Relaxed crystal structures

Li2MgGeTe4 (I-4), relaxed in HSE06+D3:
{"group": "I-4", "cell": {"a": 6.262, "c": 11.867}, "sites": [["Li", "2a", 0, 0, 0], ["Li", "2c", 0, 0.5, 0.25], ["Mg", "2b", 0, 0, 0.5], ["Ge", "2d", 0, 0.5, 0.75], ["Te", "8g", 0.2317, 0.2538, 0.8725]]}

LiCuGa2Te4 (I-4), relaxed in HSE06+D3:
{"group": "I-4", "cell": {"a": 6.049, "c": 11.783}, "sites": [["Li", "2a", 0, 0, 0], ["Cu", "2c", 0, 0.5, 0.25], ["Ga", "2b", 0, 0, 0.5], ["Ga", "2d", 0, 0.5, 0.75], ["Te", "8g", 0.2457, 0.251, 0.3733]]}
